Relaxed point defects in Ca3Ga3Si2 (Cmcm)

Each is one defect in a periodic cell, named by the atoms that it adds and removes. Nearby atoms may have rearranged, and its site needn't be the most stable one. Unless it was free, the lattice is the bulk crystal's, which may come from another functional.

One Ca vacancy (Ca29Ga30Si20), relaxed in r2SCAN:
79
Lattice="0 -11.2771 0 -10.2989 5.6385 0 0 22.5542 -14.9943" pbc="T T T"
Ga -4.113 12.973 -14.404
Ga 0 12.985 -14.443
Ga -6.186 18.612 -14.404
Ga -2.089 18.618 -14.423
Ga -8.21 24.256 -14.423
Ca -2.081 10.666 -13.372
Ca -8.218 16.304 -13.372
Ca -4.091 16.293 -13.351
Si 0 19.644 -13.381
Ca -6.208 21.931 -13.351
Si -6.167 13.941 -13.279
Si -2.044 13.959 -13.315
Si -8.255 19.597 -13.315
Si -4.132 19.58 -13.279
Ca -2.018 7.363 -11.286
Ga 0 9.836 -11.281
Ca -8.281 13.002 -11.286
Ca 0 12.996 -11.263
Ga -1.876 15.488 -11.299
Ga -8.423 21.126 -11.299
Ga -4.126 9.845 -11.249
Ca -4.101 13.027 -11.249
Ga -6.173 15.484 -11.249
Ca -6.198 18.666 -11.249
Ca -4.071 5.007 -9.167
Si -8.253 8.272 -9.197
Si -4.115 8.276 -9.221
Si 0 8.289 -9.223
Ca -6.228 10.646 -9.167
Si -6.184 13.915 -9.221
Si -2.046 13.91 -9.197
Ca 0 5 -9.055
Ca -2.066 10.638 -9.13
Ca -8.233 16.277 -9.13
Ga 0 1.672 -8.053
Ga -6.171 7.322 -8.068
Ga -2.052 7.34 -8.071
Ga -8.247 12.979 -8.071
Ga -4.128 12.961 -8.068
Ga -6.176 3.937 -6.943
Ga -2.066 3.927 -6.911
Ga -8.233 9.566 -6.911
Ga -4.123 9.575 -6.943
Ga 0 9.576 -6.939
Ca -2.066 0.624 -5.87
Ca -8.233 6.263 -5.87
Ca -4.095 6.252 -5.868
Ca 0 6.254 -5.859
Ca -6.204 11.891 -5.868
Si -8.247 2.989 -5.787
Si -4.126 2.971 -5.788
Si 0 2.975 -5.779
Si -6.173 8.609 -5.788
Si -2.052 8.627 -5.787
Ga -2.018 -4.217 -3.714
Ca -4.112 -1.755 -3.747
Ca 0 -1.729 -3.744
Ga -8.281 1.421 -3.714
Ga -4.139 1.415 -3.748
Ga 0 1.448 -3.737
Ca -6.186 3.884 -3.747
Ca -2.059 3.898 -3.721
Ga -6.16 7.054 -3.748
Ca -8.24 9.536 -3.721
Si 0 -8.299 -1.69
Si -6.171 -2.676 -1.704
Si -2.047 -2.64 -1.701
Si -8.252 2.999 -1.701
Si -4.128 2.963 -1.704
Ca -4.108 -5.022 -1.611
Ca -6.191 0.616 -1.611
Ca -2.071 0.638 -1.634
Ca -8.228 6.277 -1.634
Ca 0 -5.036 -1.39
Ga -4.117 -1.699 -0.569
Ga 0 -1.604 -0.592
Ga -6.182 3.939 -0.569
Ga -2.062 -7.307 -0.528
Ga -8.237 -1.669 -0.528

One Ga vacancy (Ca30Ga29Si20), relaxed in r2SCAN:
79
Lattice="0 -11.2771 0 -10.2989 5.6385 0 0 22.5542 -14.9943" pbc="T T T"
Ga -4.157 12.992 -14.413
Ga -6.142 18.631 -14.413
Ga -2.03 18.612 -14.43
Ga -8.269 24.25 -14.43
Ca -4.099 16.237 -13.393
Ca 0 16.181 -13.406
Ca -6.2 21.876 -13.393
Ca -2.064 10.642 -13.333
Si -2.061 13.823 -13.308
Si -6.224 13.917 -13.291
Ca -8.234 16.281 -13.333
Si -8.238 19.462 -13.308
Si 0 19.542 -13.272
Si -4.074 19.555 -13.291
Ga -4.113 9.823 -11.25
Ca -4.147 13.004 -11.257
Ca 0 13.011 -11.267
Ga -2.106 15.435 -11.283
Ga -6.185 15.461 -11.25
Ca -6.152 18.642 -11.257
Ga -8.193 21.073 -11.283
Ca -2.052 7.341 -11.244
Ga 0 9.809 -11.237
Ca -8.246 12.98 -11.244
Ca 0 4.992 -9.158
Si -8.227 8.291 -9.223
Si -4.117 8.278 -9.201
Si 0 8.266 -9.206
Si -6.182 13.916 -9.201
Si -2.072 13.929 -9.223
Ca -4.129 5.007 -9.125
Ca -6.17 10.645 -9.125
Ca -2.054 10.643 -9.13
Ca -8.245 16.281 -9.13
Ga 0 1.697 -8.096
Ga -6.181 7.328 -8.068
Ga -2.062 7.329 -8.06
Ga -8.237 12.968 -8.06
Ga -4.118 12.967 -8.068
Ga -2.066 3.944 -6.952
Ga -8.233 9.582 -6.952
Ga -6.182 3.941 -6.93
Ga -4.117 9.58 -6.93
Ga 0 9.581 -6.939
Ca -2.058 0.631 -5.875
Ca -8.241 6.27 -5.875
Ca -4.121 6.271 -5.865
Ca 0 6.276 -5.884
Ca -6.178 11.909 -5.865
Si -8.238 2.992 -5.792
Si -4.123 2.989 -5.795
Si 0 2.988 -5.848
Si -6.176 8.628 -5.795
Si -2.061 8.63 -5.792
Ga -2.06 -4.19 -3.751
Ca 0 -1.717 -3.76
Ga -8.239 1.449 -3.751
Ga 0 1.474 -3.767
Ca -2.059 3.924 -3.778
Ca -8.24 9.562 -3.778
Ca -4.113 -1.722 -3.749
Ga -4.118 1.449 -3.73
Ca -6.186 3.917 -3.749
Ga -6.181 7.087 -3.73
Si 0 -8.19 -1.82
Si -6.177 -2.628 -1.693
Si -2.046 -2.618 -1.708
Si -8.253 3.02 -1.708
Si -4.122 3.01 -1.693
Ca -4.089 -5.001 -1.614
Ca 0 -5.008 -1.634
Ca -6.21 0.638 -1.614
Ca -2.023 0.689 -1.583
Ca -8.275 6.328 -1.583
Ga -4.103 -1.67 -0.554
Ga -6.196 3.969 -0.554
Ga -2.005 -7.466 -0.546
Ga -8.294 -1.828 -0.546
Ga 0 -1.599 -0.527

One Si vacancy (Ca30Ga30Si19), relaxed in r2SCAN:
79
Lattice="0 -11.2771 0 -10.2989 5.6385 0 0 22.5542 -14.9943" pbc="T T T"
Ga -4.15 12.993 -14.445
Ga -0.014 12.997 -14.436
Ga -6.194 18.635 -14.429
Ga -2.078 18.633 -14.438
Ga -8.26 24.273 -14.429
Ca -2.074 10.662 -13.382
Ca -8.261 16.307 -13.366
Ca -4.14 16.31 -13.373
Ca -0.022 16.305 -13.373
Ca -6.199 21.947 -13.368
Si -6.207 13.954 -13.293
Si -2.083 13.958 -13.347
Si -8.252 19.595 -13.298
Si -4.137 19.587 -13.292
Si -0.017 19.582 -13.292
Ca -2.074 7.376 -11.258
Ga -4.134 9.855 -11.256
Ca -4.151 13.017 -11.283
Ca -0.021 13.019 -11.28
Ga -2.093 15.46 -11.264
Ca -6.185 18.665 -11.252
Ga -0.011 9.846 -11.247
Ca -8.267 13.014 -11.249
Ga -6.209 15.493 -11.226
Ga -8.249 21.122 -11.228
Si -2.085 13.853 -9.33
Si -8.256 8.321 -9.191
Si -4.124 8.287 -9.21
Si -0.027 8.261 -9.201
Si -6.204 13.924 -9.19
Ca -4.111 4.975 -9.08
Ca -0.073 4.955 -9.05
Ca -6.147 10.667 -9.115
Ca -2.072 10.662 -9.139
Ca -8.286 16.294 -9.113
Ga -0.071 1.823 -8.088
Ga -6.182 7.339 -8.058
Ga -2.088 7.273 -8.026
Ga -8.264 12.952 -8.037
Ga -4.08 13.135 -8.045
Ga -6.229 3.95 -6.915
Ga -8.211 9.599 -6.924
Ga -4.092 9.605 -6.936
Ga -0.037 9.61 -6.942
Ca -2.078 0.764 -5.908
Ga -0.099 3.179 -5.866
Ca -8.285 6.358 -5.906
Ca -6.166 11.991 -5.896
Si -8.294 3.04 -5.792
Si -4.133 3.126 -5.81
Ca -4.125 6.309 -5.837
Ca -0.018 6.35 -5.838
Si -6.144 8.683 -5.808
Si -2.063 8.693 -5.774
Ca -4.127 -1.669 -3.751
Ga -4.196 1.513 -3.782
Ca -6.223 3.953 -3.761
Ga -6.181 7.134 -3.763
Ga -10.269 7.182 -3.789
Ca -8.235 9.58 -3.77
Ga -2.063 -4.128 -3.733
Ca -0.023 -1.66 -3.742
Ga -8.261 1.495 -3.75
Ca -2.101 3.942 -3.743
Si -0.01 -8.278 -1.708
Si -6.195 -2.611 -1.703
Si -2.078 -2.591 -1.702
Ca -2.076 0.678 -1.656
Si -8.26 3.034 -1.7
Si -4.156 3.015 -1.718
Ca -4.129 -4.968 -1.635
Ca -0.02 -4.968 -1.63
Ca -6.213 0.663 -1.628
Ca -8.251 6.305 -1.632
Ga -2.08 -7.306 -0.596
Ga -8.262 -1.66 -0.581
Ga -4.141 -1.656 -0.563
Ga -0.016 -1.658 -0.559
Ga -6.199 3.984 -0.568
